Relaxed structures from a DFT study of these cases:
- an O vacancy with added H near the interface of amorphous HfO2 on amorphous InGa3Zn2O8
- an O vacancy near the interface of amorphous HfO2 on amorphous InGa3Zn2O8

They can include metastable forms and reference structures, such as a clean host or a free molecule. Learned potentials proposed many of the starting structures, and made any amorphous part.

A periodic cell (Ga30HHf40In10O159Zn20, charge +3), relaxed in r2SCAN:
260
Lattice="11 0 0 0 11 0 0 0 25.96" pbc="T T T"
Ga 0.905 4.86 0.19
O 0.655 1.335 0.321
Ga 1.86 9.347 0.519
O 4.545 5.752 0.714
O 4.359 10.983 0.651
O 0.635 7.999 0.795
Zn 4.79 1.897 0.936
O 10.31 5.828 0.943
O 3.503 8.466 0.906
In 9.754 2.439 1.058
O 7.71 9.957 1.34
O 1.874 5.5 1.688
O 7.215 5.868 1.677
Zn 7.305 0.843 1.776
Zn 7.105 7.961 1.768
In 9.806 9.824 1.823
O 1.049 10.355 1.885
Zn 5.728 4.589 1.997
Ga 1.426 1.295 2.077
O 3.177 2.039 2.129
O 6.203 2.619 2.141
Ga 4.577 9.765 2.09
Ga 0.548 6.762 2.28
O 9.075 7.777 2.29
O 0.613 3.031 2.357
In 3.512 6.777 2.439
O 9.347 0.865 2.463
O 8.911 3.717 2.522
Ga 8.93 5.599 2.483
Zn 2.666 3.847 2.678
O 5.297 8.062 2.863
O 5.832 0.044 3.056
O 1.743 7.837 3.189
O 4.309 4.882 3.358
O 3.378 10.193 3.42
Zn 4.104 1.04 3.62
Zn 7.509 2.987 3.568
O 10.596 5.781 3.558
Ga 1.554 9.666 3.663
Ga 0.215 4.059 3.877
O 1.197 0.735 4.006
O 10.354 9.606 3.981
O 8.136 6.038 4.24
In 9.066 7.923 4.432
In 10.095 0.783 4.462
O 1.945 4.338 4.547
Ga 6.746 10.587 4.569
Ga 5.516 7.751 4.726
O 3.614 6.923 4.822
O 7.116 8.814 4.772
O 10.294 2.918 4.997
O 8.085 0.797 5.081
Ga 3.579 5.033 5.118
O 3.725 1.988 5.217
O 6.686 3.513 5.175
Ga 7.319 5.167 5.591
O 1.769 9.415 5.556
O 5.908 6.305 5.828
In 2.003 1.036 5.938
O 5.889 0.225 6.101
Zn 5.237 2.578 6.107
Ga 2.865 8.061 6.061
O 9.908 7.748 6.326
O 4.654 8.68 6.396
O 10.812 0.23 6.471
Zn 0.068 9.254 6.468
Ga 10.592 3.171 6.774
Ga 7.547 0.978 6.89
O 3.682 4.645 6.969
O 0.014 4.917 7.187
O 8.288 5.114 7.204
O 1.199 2.432 7.29
Ga 4.795 10.325 7.258
Ga 9.747 6.272 7.356
O 3.087 10.993 7.438
Zn 1.855 5.277 7.498
Zn 5.702 7.273 7.461
O 9.19 2.186 7.571
O 2.117 7.295 7.559
O 6.405 2.276 7.651
O 8.316 10.641 8.01
Ga 10.036 0.431 8.161
O 7.254 7.731 8.459
O 0.394 9.722 8.517
In 7.839 3.547 8.601
O 5.724 10.514 8.832
Ga 4.336 4.664 8.895
O 4.612 6.604 8.947
Ga 2.18 10.267 8.881
Zn 1.964 2.473 8.978
O 10.183 6.799 9.083
Ga 7.418 9.413 9.185
O 3.932 2.857 9.258
Ga 2.817 7.326 9.334
Zn 5.539 1.562 9.352
O 2.498 5.426 9.546
O 3.476 9.101 9.494
O 6.221 4.623 9.648
Ga 10.717 8.495 9.744
O 10.074 0.8 9.946
O 2.031 0.678 9.996
O 7.349 2.071 10.197
In 6.388 6.778 10.227
O 9.062 3.973 10.366
Ga 9.7 5.697 10.475
O 1.306 7.937 10.549
O 9.099 9.071 10.488
O 1.331 3.096 10.726
Ga 4.798 9.886 10.682
O 6.422 8.936 10.755
Ga 8.58 0.999 11.04
O 4.871 0.759 11.06
O 8.233 6.444 11.244
Zn 0.579 0.392 11.255
Zn 7.178 3.753 11.326
Ga 1.975 4.873 11.271
In 3.235 2.023 11.363
O 0.14 5.287 11.536
H 6.24 0.65 11.764
O 3.563 4.051 11.817
In 10.508 3.208 11.941
O 5.261 6.604 11.976
Ga 8.787 8.027 12.061
O 0.184 9.793 12.22
O 7.128 0.5 12.265
O 9.803 1.306 12.433
Ga 1.091 8.143 12.449
O 4.265 9.387 12.391
Ga 4.856 4.997 12.637
O 2.104 0.967 12.809
O 2.1 6.402 12.781
O 10.39 7.375 12.946
O 6.247 3.772 12.955
Zn 5.717 8.23 13.064
O 1.051 3.578 13.427
O 7.66 8.158 13.467
Zn 3.08 10.302 13.499
Zn 10.06 10.519 13.541
O 9.528 4.359 13.557
Hf 0.207 5.557 13.727
O 1.942 8.628 14.134
Hf 6.876 0.884 14.271
Hf 1.315 1.863 14.487
O 4.385 5.2 14.453
Zn 8.31 6.835 14.731
Hf 3.149 6.938 14.663
O 8.52 10.791 14.711
O 5.182 1.939 14.915
O 4.911 7.943 14.892
O 0.219 0 15.146
Hf 5.813 3.908 15.105
O 10.472 2.368 15.248
O 7.836 2.345 15.305
O 1.584 5.755 15.252
O 5.855 10.536 15.294
O 2.837 10.953 15.327
O 7.351 5.167 15.36
O 10.056 5.933 15.472
Hf 9.193 4.019 15.632
O 2.44 2.703 15.79
Hf 9.5 0.876 16.114
Hf 1.366 9.533 16.152
Hf 4.434 0.677 16.415
O 7.779 7.692 16.386
Hf 6.045 8.782 16.431
O 2.553 7.755 16.549
O 10.847 8.157 16.704
O 0.066 4.072 17.016
Hf 0.654 6.275 17.003
O 5.521 4.034 17.054
O 8.477 4.441 17.521
O 4.631 9.84 17.525
O 9.983 10.445 17.501
Hf 1.889 3.213 17.598
O 5.33 7.263 17.603
O 5.988 1.218 17.666
Hf 6.855 5.753 17.775
Hf 9.034 8.544 17.831
O 2.085 10.182 17.839
O 9.361 1.923 17.858
O 7.338 9.732 17.933
O 3.522 1.909 17.994
O 2.245 5.162 17.978
Hf 3.54 8.164 18.407
O 0.943 1.686 18.526
Hf 5.368 2.915 18.814
Hf 9.97 3.729 18.808
O 10.704 5.841 18.828
O 8.154 6.918 18.806
O 1.584 7.67 19.019
Hf 10.182 0.535 19.208
Hf 6.567 0.11 19.355
Hf 2.719 0.471 19.4
O 6.051 4.905 19.384
O 10.07 8.494 19.58
O 3.769 6.591 19.73
O 7.007 2.206 19.817
Hf 1.755 5.777 19.933
O 4.723 0.978 20.029
O 0.878 3.885 20.012
O 3.385 9.527 20.026
O 8.799 4.58 20.156
O 0.811 10.813 20.215
O 8.475 10.901 20.162
O 9.898 2.204 20.433
O 4.23 3.487 20.399
Hf 9.431 6.521 20.443
Hf 0.857 8.825 20.607
O 6.227 9.822 20.966
O 2.404 1.674 21.084
Hf 4.741 5.381 21.148
O 0.378 6.801 21.282
Hf 7.689 3.331 21.363
O 8.118 7.739 21.377
Hf 0.605 2.406 21.485
O 2.633 5.583 21.74
Hf 4.416 9.074 21.847
Hf 8.171 9.681 21.863
Hf 4.264 2.052 21.996
O 6.633 4.94 21.962
O 5.339 7.223 22.009
O 10.323 9.503 21.985
O 2.322 8.444 22.081
O 9.107 5.633 22.395
O 6.273 2.177 22.494
O 4.233 10.992 22.498
O 4.268 4.011 22.872
Hf 7.26 6.701 22.941
O 8.741 2.833 22.997
O 0.502 3.568 23.059
Hf 1.671 6.78 23.091
O 0.478 0.994 23.164
O 7.276 8.734 23.524
O 8.743 10.805 23.536
Hf 10.744 10.212 23.794
Hf 9.659 4.45 23.922
O 3.208 1.748 24.005
O 0.372 8.236 23.971
O 4.313 8.947 23.99
Hf 7.145 2.202 24.419
O 3.149 6.387 24.386
O 0.349 5.817 24.508
O 5.836 5.982 24.454
Hf 3.964 10.888 24.539
O 6.1 0.323 24.649
Hf 1.298 2.224 24.622
O 8.572 6.499 24.677
Hf 4.175 4.5 24.764
O 1.947 10.305 24.923
O 8.072 3.91 25.129
Hf 7.536 9.999 25.177
Hf 4.678 7.484 25.342
O 5.454 3.022 25.386
O 2.361 3.854 25.445
Hf 10.239 7.385 25.406
O 10.719 3.505 25.5
O 9.662 9.433 25.543
Zn 7.234 5.498 25.785
O 8.211 1.254 25.908
O 6.334 8.398 25.948

A periodic cell (Ga30HHf40In10O159Zn20, charge +1), relaxed in r2SCAN:
260
Lattice="11 0 0 0 11 0 0 0 25.96" pbc="T T T"
Ga 0.823 4.865 0.191
O 0.584 1.312 0.327
Ga 1.8 9.341 0.53
O 4.258 10.994 0.648
O 4.498 5.76 0.7
O 0.554 8.013 0.795
O 3.449 8.47 0.911
Zn 4.741 1.893 0.971
O 10.227 5.828 0.954
In 9.668 2.479 1.073
O 7.651 9.993 1.327
Zn 7.259 0.887 1.726
O 1.803 5.538 1.655
O 7.153 5.883 1.682
Zn 7.045 7.996 1.785
In 9.752 9.847 1.806
O 1.004 10.35 1.902
Zn 5.707 4.576 2.018
Ga 1.355 1.292 2.07
O 3.107 2.031 2.124
O 6.189 2.633 2.144
Ga 4.5 9.788 2.095
O 0.524 3.043 2.3
Ga 0.479 6.782 2.278
O 9.016 7.814 2.281
O 9.325 0.878 2.426
In 3.468 6.798 2.424
Ga 8.841 5.621 2.522
O 8.851 3.733 2.603
Zn 2.566 3.851 2.567
O 5.252 8.097 2.869
O 5.738 0.087 2.955
O 1.687 7.855 3.172
O 4.212 4.87 3.253
O 3.326 10.215 3.454
O 10.517 5.82 3.557
Zn 4.057 1.075 3.667
Zn 7.446 2.933 3.682
Ga 1.507 9.685 3.687
Ga 0.085 4.07 3.807
O 1.13 0.771 3.994
O 10.251 9.677 3.985
O 8.055 6.11 4.256
O 1.828 4.306 4.421
In 8.994 7.986 4.43
Ga 6.699 10.683 4.447
In 10.027 0.82 4.453
O 7.08 8.933 4.699
O 7.937 1.087 4.834
O 3.6 6.907 4.751
Ga 5.481 7.839 4.755
O 10.254 2.936 4.995
Ga 3.439 5.019 4.965
O 3.686 2.086 5.203
O 6.532 3.683 5.177
O 1.637 9.321 5.539
Ga 7.255 5.274 5.661
O 5.794 0.326 5.914
In 1.895 1.323 5.886
O 5.978 6.542 5.966
Ga 2.776 8 5.991
Zn 4.948 3.051 6.281
O 9.78 7.866 6.338
O 4.537 8.732 6.313
O 10.808 0.367 6.486
Zn 10.974 9.357 6.509
Ga 7.363 1.252 6.656
O 3.694 4.591 6.726
Ga 10.467 3.352 6.762
O 0.03 5.068 7.025
Ga 4.633 10.45 7.009
O 8.272 5.179 7.245
O 2.936 0.11 7.293
O 1.127 2.675 7.285
Ga 9.739 6.346 7.311
O 9.08 2.352 7.513
Zn 1.927 5.137 7.467
O 2.147 7.174 7.492
O 8.238 10.813 7.542
O 6.288 2.43 7.585
Zn 5.515 7.379 7.608
Ga 9.848 0.652 8.076
O 0.353 9.682 8.499
O 5.555 10.582 8.571
In 7.711 3.609 8.743
O 7.018 8.038 8.669
Ga 2.102 10.314 8.737
Ga 7.254 9.848 8.904
Zn 1.872 2.505 8.967
O 10.131 6.862 9.041
O 4.557 6.63 9.145
Zn 5.415 1.466 9.201
O 3.883 2.8 9.178
Ga 2.76 7.281 9.275
O 3.392 9.13 9.319
Ga 4.306 4.639 9.47
O 2.43 5.332 9.521
O 6.187 4.711 9.708
Ga 10.788 8.457 9.778
O 1.909 0.669 9.933
O 9.89 0.858 9.932
O 7.209 1.96 10.056
O 9.318 3.936 10.09
In 6.495 6.793 10.299
Ga 9.752 5.677 10.391
O 1.365 7.789 10.487
Ga 8.152 0.331 10.59
O 1.387 3.072 10.754
Ga 4.334 9.823 10.812
O 9.513 9.127 10.903
O 4.766 0.614 10.956
Zn 0.379 0.269 11.098
In 3.231 1.962 11.239
O 8.37 6.499 11.248
H 6.7 9.635 11.207
O 5.982 8.989 11.34
O 3.798 4.16 11.436
Ga 1.973 4.833 11.376
O 0.126 5.276 11.549
Zn 6.752 2.522 11.755
In 10.413 3.164 11.752
O 5.422 6.59 12.05
Ga 9.103 7.923 12.227
O 3.41 9.056 12.201
O 7.652 0.812 12.412
Ga 1.591 8.2 12.365
O 0.765 9.888 12.354
Ga 4.938 4.981 12.59
O 10.862 1.4 12.74
O 2.26 6.37 12.792
O 6.235 3.736 12.986
O 10.694 7.425 13.045
O 2.821 1.088 13.058
O 1.485 3.828 13.23
Zn 5.931 8.048 13.219
O 7.863 8.095 13.543
O 9.837 4.154 13.638
Zn 3.09 10.243 13.639
Zn 10.482 10.425 13.592
Hf 0.319 5.601 13.727
Hf 1.423 2.06 14.062
Hf 7.283 0.721 14.377
O 4.425 5.157 14.398
O 1.979 8.453 14.354
Zn 8.418 6.791 14.836
Hf 3.227 6.886 14.77
O 8.959 10.657 14.771
O 5.597 1.95 14.873
O 5 7.926 14.906
Hf 5.873 3.952 15.094
O 7.516 5.02 15.239
O 0.613 10.979 15.205
O 8.36 2.14 15.349
O 1.673 5.627 15.332
O 6.048 10.492 15.341
O 10.133 5.928 15.464
O 3.298 10.452 15.539
O 2.819 2.321 15.581
O 0.084 2.445 15.602
Hf 9.352 3.981 15.714
Hf 9.927 0.859 16.14
Hf 4.44 0.937 16.211
Hf 1.519 9.436 16.203
O 7.774 7.606 16.45
Hf 6.096 8.801 16.553
O 2.671 7.591 16.691
O 10.933 8.091 16.745
O 5.565 4.024 17.054
O 10.994 4.19 17.111
Hf 0.739 6.23 17.072
Hf 1.778 3.033 17.194
O 8.473 4.411 17.545
O 10.131 10.396 17.53
O 5.889 1.204 17.625
O 5.357 7.162 17.61
Hf 9.128 8.495 17.817
O 9.461 1.887 17.876
O 3.481 1.955 17.946
Hf 6.872 5.721 17.892
O 7.495 9.738 17.865
O 2.217 10.074 17.924
O 2.21 4.864 18.04
O 4.929 9.71 18.007
O 0.99 1.714 18.456
Hf 3.614 8.101 18.508
Hf 5.284 2.886 18.812
Hf 9.98 3.716 18.891
O 10.718 5.833 18.899
O 8.187 6.914 18.853
O 1.611 7.56 19.04
Hf 6.39 10.965 19.242
Hf 10.052 0.463 19.264
Hf 2.658 0.508 19.354
O 6.053 4.84 19.459
O 10.109 8.491 19.586
O 6.908 2.135 19.789
O 3.778 6.494 19.75
O 4.616 0.948 20.011
Hf 1.744 5.659 19.952
O 8.345 10.832 20.125
O 8.763 4.57 20.205
O 3.207 9.471 20.155
O 0.753 10.834 20.19
O 0.683 3.912 20.253
O 4.199 3.465 20.443
O 9.819 2.135 20.457
Hf 9.453 6.524 20.491
Hf 0.939 8.819 20.582
O 6.13 9.774 20.958
O 2.329 1.675 21.108
Hf 4.708 5.34 21.222
Hf 7.59 3.284 21.311
O 0.39 6.818 21.298
O 8.081 7.735 21.378
Hf 0.516 2.338 21.538
O 2.602 5.567 21.777
Hf 8.095 9.674 21.843
Hf 4.354 9.071 21.892
Hf 4.183 2.034 22.008
O 6.614 4.918 22.01
O 5.285 7.205 22.03
O 10.276 9.524 21.956
O 2.264 8.447 22.192
O 9.112 5.688 22.435
O 6.202 2.155 22.493
O 4.187 10.992 22.521
O 4.222 3.991 22.914
Hf 7.218 6.704 22.947
O 8.665 2.839 22.961
O 0.434 3.525 23.115
Hf 1.599 6.768 23.105
O 0.416 0.965 23.212
O 7.186 8.738 23.514
O 8.668 10.791 23.519
Hf 10.666 10.181 23.779
Hf 9.606 4.421 23.903
O 3.135 1.741 24.021
O 0.269 8.209 23.971
O 4.264 8.953 24.019
Hf 7.068 2.215 24.409
O 3.087 6.382 24.407
O 0.277 5.806 24.526
O 5.78 5.981 24.454
Hf 3.886 10.888 24.559
O 6.034 0.335 24.672
Hf 1.231 2.214 24.653
O 8.479 6.527 24.697
Hf 4.107 4.504 24.802
O 1.885 10.277 24.927
O 8.011 3.916 25.116
Hf 7.469 9.999 25.167
Hf 4.633 7.478 25.343
O 5.394 3.024 25.409
Hf 10.152 7.376 25.419
O 10.645 3.503 25.516
O 2.297 3.843 25.484
O 9.582 9.429 25.536
Zn 7.171 5.497 25.792
O 8.166 1.279 25.878
O 6.284 8.4 25.956

A periodic cell (Ga30HHf40In10O159Zn20, charge +2, net moment 1 μB), relaxed in r2SCAN:
260
Lattice="11 0 0 0 11 0 0 0 25.96" pbc="T T T"
Ga 0.824 4.86 0.194
O 0.58 1.311 0.327
Ga 1.805 9.334 0.529
O 4.498 5.755 0.703
O 4.29 10.989 0.659
O 0.567 8 0.793
O 3.457 8.467 0.916
Zn 4.742 1.896 0.963
O 10.229 5.823 0.96
In 9.661 2.471 1.066
O 7.64 9.984 1.333
Zn 7.248 0.873 1.747
O 1.806 5.53 1.665
O 7.157 5.875 1.681
Zn 7.047 7.985 1.778
In 9.746 9.844 1.805
O 1.001 10.345 1.899
Zn 5.7 4.574 2.008
Ga 1.357 1.292 2.062
O 3.109 2.031 2.126
Ga 4.514 9.785 2.107
O 6.175 2.626 2.163
O 0.523 3.039 2.308
Ga 0.482 6.777 2.281
O 9.018 7.809 2.28
O 9.313 0.873 2.431
In 3.472 6.797 2.419
Ga 8.845 5.606 2.517
O 8.848 3.72 2.602
Zn 2.566 3.851 2.573
O 5.261 8.091 2.877
O 5.751 0.078 3.016
O 1.688 7.846 3.189
O 4.215 4.871 3.266
O 3.325 10.215 3.451
O 10.52 5.813 3.564
Zn 4.065 1.081 3.652
Zn 7.439 2.938 3.682
Ga 1.506 9.683 3.676
Ga 0.09 4.064 3.816
O 1.133 0.776 3.988
O 10.266 9.665 3.989
O 8.055 6.092 4.261
In 10.031 0.825 4.438
O 1.835 4.287 4.449
In 9.001 7.968 4.42
Ga 6.696 10.671 4.517
O 7.09 8.915 4.735
O 3.615 6.916 4.765
Ga 5.504 7.816 4.755
O 7.953 1.055 4.889
O 10.238 2.947 5.007
Ga 3.442 5.026 4.973
O 3.73 2.038 5.236
O 6.568 3.651 5.218
O 1.662 9.36 5.544
Ga 7.286 5.253 5.682
In 1.917 1.284 5.874
O 5.981 6.505 5.964
Ga 2.788 8.026 5.982
O 5.87 0.265 6.058
Zn 4.971 3.048 6.29
O 9.796 7.846 6.33
O 4.554 8.724 6.354
O 10.784 0.331 6.45
Zn 10.97 9.344 6.459
Ga 7.436 1.267 6.708
O 3.694 4.592 6.742
Ga 10.465 3.335 6.775
O 0.036 5.042 7.104
Ga 4.646 10.42 7.097
O 2.959 0.111 7.326
O 1.086 2.574 7.295
O 8.295 5.162 7.274
Ga 9.751 6.345 7.333
O 9.091 2.3 7.536
Zn 1.932 5.178 7.462
O 2.14 7.209 7.485
O 6.317 2.428 7.625
Zn 5.463 7.31 7.589
O 8.257 10.8 7.686
Ga 9.938 0.605 8.092
O 0.303 9.78 8.514
O 6.99 7.995 8.652
Ga 2.089 10.323 8.749
O 5.527 10.558 8.736
In 7.743 3.562 8.811
Zn 1.899 2.53 8.946
Ga 7.228 9.77 8.878
O 10.107 6.96 9.049
Zn 5.441 1.518 9.182
O 3.889 2.817 9.169
O 4.542 6.633 9.155
Ga 2.732 7.309 9.274
O 3.394 9.146 9.318
Ga 4.287 4.662 9.438
O 2.404 5.369 9.512
O 6.178 4.685 9.669
Ga 10.723 8.574 9.816
O 2.019 0.685 9.954
O 9.994 0.87 9.953
O 7.295 1.831 10.107
O 9.364 3.982 10.062
In 6.526 6.723 10.256
Ga 9.783 5.73 10.372
O 1.315 7.86 10.457
Ga 8.361 0.317 10.674
O 1.379 3.097 10.727
O 9.253 9.235 10.801
Ga 4.388 9.93 10.757
O 4.848 0.774 11.056
Zn 0.539 0.401 11.161
O 8.381 6.53 11.226
In 3.222 2.056 11.263
O 3.792 4.217 11.4
Ga 1.972 4.877 11.375
O 6.032 9.177 11.395
O 0.134 5.315 11.536
In 10.41 3.209 11.746
H 6.571 9.935 11.685
Zn 6.375 2.07 11.793
O 5.463 6.599 12.007
O 3.375 9.2 12.119
Ga 9.027 7.988 12.21
O 0.54 9.812 12.197
Ga 1.609 8.269 12.329
O 7.563 0.512 12.417
Ga 5.022 4.955 12.53
O 10.838 1.431 12.741
O 2.247 6.433 12.752
O 6.159 3.561 12.894
O 2.743 1.058 13.008
O 10.608 7.451 13.007
O 1.507 3.863 13.197
Zn 5.906 8.054 13.197
O 9.867 4.169 13.617
O 7.821 8.124 13.55
Zn 10.493 10.412 13.611
Hf 0.298 5.656 13.703
Zn 3.205 10.253 13.673
Hf 1.428 2.104 14.061
O 4.468 5.18 14.328
O 1.994 8.496 14.293
Hf 7.304 0.657 14.42
Hf 3.225 6.887 14.73
Zn 8.401 6.789 14.815
O 8.982 10.621 14.816
O 5.615 1.911 14.864
O 4.977 7.949 14.877
Hf 5.879 3.927 15.044
O 7.531 4.977 15.111
O 0.63 10.981 15.176
O 8.39 2.117 15.327
O 1.664 5.654 15.296
O 10.122 5.941 15.442
O 6.053 10.471 15.363
O 3.32 10.462 15.548
O 2.834 2.344 15.558
O 0.1 2.452 15.594
Hf 9.354 3.982 15.684
Hf 9.952 0.863 16.15
Hf 4.448 0.953 16.226
Hf 1.524 9.437 16.195
O 7.758 7.57 16.448
Hf 6.091 8.779 16.563
O 2.668 7.609 16.653
O 10.935 8.1 16.721
O 5.586 4.006 17.006
O 10.994 4.199 17.091
Hf 0.737 6.237 17.061
Hf 1.782 3.044 17.187
O 8.462 4.428 17.492
O 10.138 10.398 17.534
O 5.898 1.197 17.626
O 5.333 7.143 17.587
Hf 9.129 8.489 17.808
O 9.459 1.892 17.871
O 3.486 1.964 17.934
Hf 6.866 5.725 17.889
O 7.495 9.722 17.855
O 2.217 10.086 17.904
O 2.207 4.878 18.021
O 4.934 9.692 18.021
O 0.993 1.718 18.434
Hf 3.6 8.097 18.5
Hf 5.29 2.889 18.804
Hf 9.972 3.724 18.872
O 10.704 5.84 18.878
O 8.172 6.921 18.851
O 1.6 7.561 19.015
Hf 6.382 10.954 19.247
Hf 10.039 0.465 19.269
Hf 2.651 0.512 19.351
O 6.026 4.845 19.434
O 10.102 8.49 19.575
O 3.765 6.502 19.749
O 6.905 2.138 19.789
Hf 1.734 5.664 19.945
O 4.612 0.943 20.001
O 3.189 9.47 20.145
O 8.335 10.828 20.124
O 0.671 3.915 20.23
O 8.738 4.571 20.167
O 0.746 10.837 20.178
O 4.202 3.458 20.435
O 9.811 2.144 20.454
Hf 9.444 6.519 20.481
Hf 0.932 8.82 20.577
O 6.125 9.769 20.962
O 2.324 1.683 21.1
Hf 4.7 5.336 21.216
Hf 7.6 3.276 21.315
O 0.386 6.817 21.284
O 8.083 7.73 21.378
Hf 0.512 2.347 21.536
O 2.592 5.559 21.769
Hf 8.091 9.667 21.847
Hf 4.343 9.065 21.89
O 10.277 9.525 21.95
Hf 4.184 2.031 22.004
O 6.609 4.912 21.992
O 5.281 7.199 22.029
O 2.258 8.44 22.185
O 9.106 5.661 22.413
O 6.203 2.155 22.49
O 4.175 10.988 22.518
O 4.218 3.988 22.907
Hf 7.215 6.693 22.939
O 8.667 2.833 22.97
O 0.437 3.529 23.113
Hf 1.595 6.761 23.102
O 0.417 0.964 23.207
O 7.195 8.726 23.517
O 8.67 10.785 23.522
Hf 10.665 10.18 23.775
Hf 9.602 4.425 23.91
O 3.14 1.74 24.024
O 0.266 8.207 23.968
O 4.266 8.95 24.016
Hf 7.071 2.207 24.41
O 3.089 6.377 24.4
O 0.279 5.804 24.529
O 5.781 5.972 24.453
Hf 1.232 2.212 24.65
Hf 3.895 10.887 24.559
O 6.037 0.328 24.66
O 8.494 6.498 24.681
Hf 4.106 4.497 24.796
O 1.895 10.278 24.933
O 8.015 3.903 25.129
Hf 7.468 9.994 25.169
Hf 4.635 7.473 25.338
O 5.396 3.022 25.409
Hf 10.154 7.374 25.421
O 10.647 3.5 25.515
O 2.298 3.84 25.486
O 9.583 9.424 25.542
Zn 7.173 5.491 25.789
O 8.155 1.267 25.889
O 6.291 8.386 25.951
